Relaxed structures: C2/m In2Si2O7(110) on R-3m YOF(0001)

3 cells of In2Si2O7(110) on 6 of YOF(0001), with [1-1-2] along [1-210]; the film is strained by +1.2% and −3.3% in the plane and +1.1% along its normal. The learned potential PET-MAD placed the film on the substrate, for up to three pairs of terminations. DFT then relaxed up to 6 Å on each side of the interface, with the rest of the substrate held and the rest of the film rigid, and the same atoms of each slab alone.

The interface (36 F, 24 In, 120 O, 24 Si and 36 Y atoms), relaxed in r2SCAN+rVV10:
240
Lattice="-7.5721 0 0 1.893 -9.8364 0 0 0 53.76" pbc="T T F"
F -3.784 -8.74 7.377
F 0.003 -8.74 7.377
F -5.676 -5.461 7.377
F -1.891 -5.461 7.377
F -3.784 -2.182 7.377
F 0.003 -2.182 7.377
Y -5.679 -7.651 8.44
Y -1.893 -7.651 8.44
Y -3.786 -4.372 8.44
Y 0 -4.372 8.44
Y -5.679 -1.093 8.44
Y -1.893 -1.093 8.44
O -3.784 -6.558 9.011
O 0.002 -6.558 9.011
O -5.677 -3.279 9.011
O -1.891 -3.279 9.011
O -7.571 0 9.011
O -3.785 0 9.011
O -5.678 -7.65 10.696
O -1.893 -7.65 10.696
O -3.785 -4.371 10.696
O 0.001 -4.371 10.696
O -5.678 -1.092 10.696
O -1.893 -1.092 10.696
Y -3.787 -6.557 11.258
Y -0.001 -6.557 11.258
Y -5.68 -3.278 11.258
Y -1.894 -3.278 11.258
Y -3.787 0 11.258
Y -0.001 0 11.258
F -3.786 -8.743 12.318
F 0 -8.743 12.318
F -5.679 -5.465 12.318
F -1.893 -5.465 12.318
F -3.786 -2.186 12.318
F 0 -2.186 12.318
F -3.786 -6.558 13.674
F 0 -6.558 13.674
F -5.679 -3.279 13.674
F -1.893 -3.279 13.674
F -3.786 0 13.674
F 0 0 13.674
Y -3.786 -8.743 14.72
Y 0 -8.743 14.72
Y -5.679 -5.465 14.72
Y -1.893 -5.465 14.72
Y -3.786 -2.186 14.72
Y 0 -2.186 14.72
O -5.679 -7.651 15.276
O -1.893 -7.651 15.276
O -3.786 -4.372 15.276
O 0 -4.372 15.276
O -5.679 -1.093 15.276
O -1.893 -1.093 15.276
O -3.786 -8.743 16.993
O 0 -8.743 16.993
O -5.679 -5.465 16.993
O -1.893 -5.465 16.993
O -3.786 -2.186 16.993
O 0 -2.186 16.993
Y -5.679 -7.651 17.549
Y -1.893 -7.651 17.549
Y -3.786 -4.372 17.549
Y 0 -4.372 17.549
Y -5.679 -1.093 17.549
Y -1.893 -1.093 17.549
F -3.786 -6.558 18.595
F 0 -6.558 18.595
F -5.679 -3.279 18.595
F -1.893 -3.279 18.595
F -3.786 0 18.595
F 0 0 18.595
F -3.758 -4.388 19.94
F -5.686 -1.079 19.947
F -5.667 -7.649 19.962
F -1.894 -7.647 19.972
F -0.013 -4.372 19.951
F -1.897 -1.09 19.976
Y -3.787 -6.551 21.003
Y 0.041 -6.538 21.028
Y -5.707 -3.291 20.985
Y -1.886 -3.263 21.016
Y -3.787 -0.005 20.986
Y -0.003 -0.013 21.036
O -5.65 -5.437 21.546
O -3.829 -2.233 21.533
O -3.799 -8.755 21.59
O 0.016 -8.714 21.574
O -1.873 -5.454 21.596
O 0.016 -2.186 21.573
O -3.746 -0.059 23.175
O -3.806 -6.545 23.257
O 0.116 -6.512 23.302
O -5.758 -3.3 23.326
O -1.883 -3.164 23.275
O -0.069 -0.058 23.335
Y -3.702 -8.75 23.837
Y -0.002 -8.728 23.821
Y -1.909 -5.497 23.82
Y -3.853 -2.245 23.779
Y -5.608 -5.448 23.911
Y 0.002 -2.203 23.917
F -1.801 -7.644 24.497
F -3.63 -4.305 24.819
F -5.543 -7.655 24.871
F -5.744 -0.962 24.907
F -0.292 -4.367 25.069
F -3.162 -0.936 25.46
O -1.076 -2.132 26.237
O -5.743 -5.489 26.32
O 0.753 -9.237 26.407
O -3.081 -8.644 26.358
O -2.18 -5.984 26.487
O -5.29 -2.813 26.579
In -4.685 -0.847 26.934
In -5.802 -7.497 27.004
In -1.405 -4.09 26.951
Si -1.337 -0.823 27.2
Si -2.632 -7.35 27.267
Si -5.693 -4.182 27.309
O -2.759 -0.931 28.027
O -4.022 -7.18 28.135
O 0.4 -4.138 28.054
O -1.466 -7.729 28.339
O -0.172 -0.895 28.345
O -4.664 -4.463 28.523
O 1.034 -7.171 28.923
O -2.117 -3.854 28.914
O -5.244 -0.534 28.933
Si -0.446 -7.391 29.563
Si -3.566 -4.089 29.636
Si -6.721 -0.763 29.588
In -4.635 -7.205 30.131
In -0.21 -3.975 30.086
In -3.362 -0.695 30.066
O -0.838 -6.04 30.373
O -3.957 -2.734 30.43
O -5.202 -9.281 30.452
O -0.535 -8.684 30.548
O -6.841 -2.109 30.503
O -3.668 -5.368 30.641
O -3.132 -7.704 31.655
O -6.07 -7.087 31.662
O -6.287 -4.425 31.655
O -1.653 -3.808 31.662
O -1.87 -1.146 31.655
O -4.808 -0.529 31.662
In 0.991 -9.136 32.091
In -2.164 -5.857 32.091
In -5.319 -2.578 32.091
Si -3.247 -9.059 32.552
Si -6.402 -5.78 32.552
Si -1.985 -2.501 32.552
O -4.692 -9.2 33.29
O -0.275 -5.921 33.29
O -3.43 -2.642 33.29
O -2.127 -8.98 33.703
O -5.282 -5.702 33.703
O -0.865 -2.423 33.703
O 0.442 -8.761 34.108
O -2.713 -5.482 34.108
O -5.868 -2.203 34.108
Si -1.002 -8.901 34.849
Si -4.157 -5.622 34.849
Si 0.26 -2.344 34.849
In -5.239 -8.824 35.309
In -0.822 -5.546 35.309
In -3.977 -2.267 35.309
O -1.331 -7.594 35.74
O -4.273 -6.977 35.745
O -4.486 -4.316 35.74
O 0.144 -3.698 35.745
O -0.069 -1.037 35.74
O -3.011 -0.42 35.745
O -3.73 -9.269 36.894
O 0.903 -8.652 36.901
O 0.687 -5.991 36.894
O -2.252 -5.373 36.901
O -2.468 -2.712 36.894
O -5.407 -2.095 36.901
In -2.763 -7.423 37.33
In -5.918 -4.144 37.33
In -1.501 -0.865 37.33
Si 0.571 -7.346 37.791
Si -2.584 -4.067 37.791
Si -5.739 -0.788 37.791
O -0.874 -7.487 38.529
O -4.029 -4.208 38.529
O -7.183 -0.929 38.529
O -5.881 -7.267 38.942
O -1.463 -3.989 38.942
O -4.619 -0.71 38.942
O -3.312 -7.048 39.347
O -6.467 -3.769 39.347
O -2.05 -0.49 39.347
Si -4.755 -7.188 40.088
Si -0.339 -3.909 40.088
Si -3.494 -0.63 40.088
In -1.421 -7.111 40.548
In -4.576 -3.832 40.548
In -0.159 -0.554 40.548
O -1.929 -9.16 40.979
O -4.871 -8.543 40.984
O -5.085 -5.881 40.979
O -0.454 -5.264 40.984
O -0.667 -2.603 40.979
O -3.609 -1.985 40.984
O 0.096 -7.574 42.066
O -3.059 -4.295 42.066
O -6.214 -1.016 42.066
O -2.766 -6.952 42.226
O -5.921 -3.673 42.226
O -1.504 -0.394 42.226
In -3.38 -9.008 42.559
In 1.037 -5.729 42.559
In -2.119 -2.451 42.559
Si -0.005 -8.882 43.029
Si -3.16 -5.603 43.029
Si -6.315 -2.324 43.029
O -1.475 -9.128 43.685
O -4.63 -5.849 43.685
O -0.213 -2.571 43.685
O 1.034 -8.57 44.227
O -2.121 -5.292 44.227
O -5.277 -2.013 44.227
O -3.98 -8.912 44.631
O 0.437 -5.633 44.631
O -2.718 -2.354 44.631
Si -5.448 -8.841 45.409
Si -1.031 -5.563 45.409
Si -4.186 -2.284 45.409
In -2.103 -8.855 45.654
In -5.258 -5.576 45.654
In -0.841 -2.297 45.654
O -1.437 -6.97 46.13
O -4.592 -3.692 46.13
O -0.175 -0.413 46.13
O -5.327 -7.514 46.356
O -0.91 -4.235 46.356
O -4.066 -0.956 46.356

The strained slab of C2/m In2Si2O7(110) alone (24 In, 84 O and 24 Si atoms), relaxed in r2SCAN+rVV10:
132
Lattice="-7.5721 0 0 1.893 -9.8364 0 0 0 33.6" pbc="T T F"
O -2.672 -8.723 6.771
O -5.827 -5.444 6.771
O -1.41 -2.165 6.771
O 1.017 -9.267 7.003
O -2.138 -5.988 7.003
O -5.293 -2.709 7.003
In -5.895 -7.38 7.461
In -1.478 -4.101 7.462
In -4.633 -0.822 7.462
Si -2.552 -7.396 7.718
Si -5.707 -4.117 7.718
Si -1.29 -0.838 7.718
O -4.023 -7.325 8.493
O 0.394 -4.046 8.493
O -2.761 -0.767 8.493
O -1.473 -7.676 8.907
O -4.628 -4.397 8.907
O -0.211 -1.118 8.907
O 1.046 -7.115 9.43
O -2.109 -3.837 9.43
O -5.264 -0.558 9.43
Si -0.424 -7.358 10.092
Si -3.579 -4.079 10.092
Si -6.734 -0.8 10.092
In -4.62 -7.228 10.561
In -0.203 -3.95 10.561
In -3.358 -0.671 10.561
O -5.228 -9.285 10.897
O -0.811 -6.006 10.897
O -3.966 -2.728 10.897
O -0.523 -8.664 11.062
O -3.678 -5.385 11.062
O -6.833 -2.106 11.062
O -3.126 -7.697 12.136
O -6.065 -7.079 12.143
O -6.281 -4.418 12.136
O -1.648 -3.801 12.143
O -1.864 -1.139 12.136
O -4.803 -0.522 12.143
In 0.997 -9.129 12.572
In -2.159 -5.85 12.572
In -5.314 -2.571 12.572
Si -3.242 -9.052 13.033
Si -6.396 -5.773 13.033
Si -1.979 -2.494 13.033
O -4.686 -9.193 13.771
O -0.269 -5.914 13.771
O -3.424 -2.635 13.771
O -2.121 -8.973 14.184
O -5.276 -5.694 14.184
O -0.859 -2.416 14.184
O 0.448 -8.753 14.589
O -2.708 -5.475 14.589
O -5.863 -2.196 14.589
Si -0.996 -8.894 15.329
Si -4.151 -5.615 15.329
Si 0.266 -2.336 15.329
In -5.234 -8.817 15.789
In -0.817 -5.538 15.789
In -3.972 -2.26 15.789
O -1.325 -7.587 16.22
O -4.267 -6.97 16.226
O -4.48 -4.308 16.22
O 0.15 -3.691 16.226
O -0.063 -1.03 16.22
O -3.005 -0.412 16.226
O -3.725 -9.262 17.375
O 0.909 -8.645 17.382
O 0.692 -5.983 17.375
O -2.246 -5.366 17.382
O -2.463 -2.705 17.375
O -5.402 -2.087 17.382
In -2.757 -7.415 17.811
In -5.912 -4.137 17.811
In -1.495 -0.858 17.811
Si 0.577 -7.338 18.272
Si -2.578 -4.06 18.272
Si -5.733 -0.781 18.272
O -0.868 -7.48 19.01
O -4.023 -4.201 19.01
O -7.178 -0.922 19.01
O -5.875 -7.26 19.423
O -1.458 -3.981 19.423
O -4.613 -0.703 19.423
O -3.306 -7.04 19.828
O -6.461 -3.761 19.828
O -2.044 -0.483 19.828
Si -4.75 -7.181 20.568
Si -0.333 -3.902 20.568
Si -3.488 -0.623 20.568
In -1.415 -7.104 21.029
In -4.57 -3.825 21.029
In -0.153 -0.546 21.029
O -1.924 -9.153 21.459
O -4.866 -8.536 21.465
O -5.079 -5.874 21.459
O -0.449 -5.257 21.465
O -0.662 -2.595 21.459
O -3.604 -1.978 21.465
O 0.102 -7.567 22.546
O -3.053 -4.288 22.546
O -6.208 -1.009 22.546
O -2.76 -6.944 22.707
O -5.915 -3.666 22.707
O -1.498 -0.387 22.707
In -3.375 -9.001 23.039
In 1.042 -5.722 23.039
In -2.113 -2.443 23.039
Si 0.001 -8.874 23.51
Si -3.154 -5.596 23.51
Si -6.309 -2.317 23.51
O -1.469 -9.121 24.166
O -4.624 -5.842 24.166
O -0.207 -2.563 24.166
O 1.039 -8.563 24.708
O -2.116 -5.284 24.708
O -5.271 -2.006 24.708
O -3.974 -8.905 25.111
O 0.443 -5.626 25.111
O -2.712 -2.347 25.111
Si -5.442 -8.834 25.89
Si -1.025 -5.555 25.89
Si -4.18 -2.277 25.89
In -2.097 -8.848 26.135
In -5.252 -5.569 26.135
In -0.835 -2.29 26.135
O -1.431 -6.963 26.611
O -4.586 -3.684 26.611
O -0.169 -0.406 26.611
O -5.322 -7.506 26.837
O -0.905 -4.228 26.837
O -4.06 -0.949 26.837
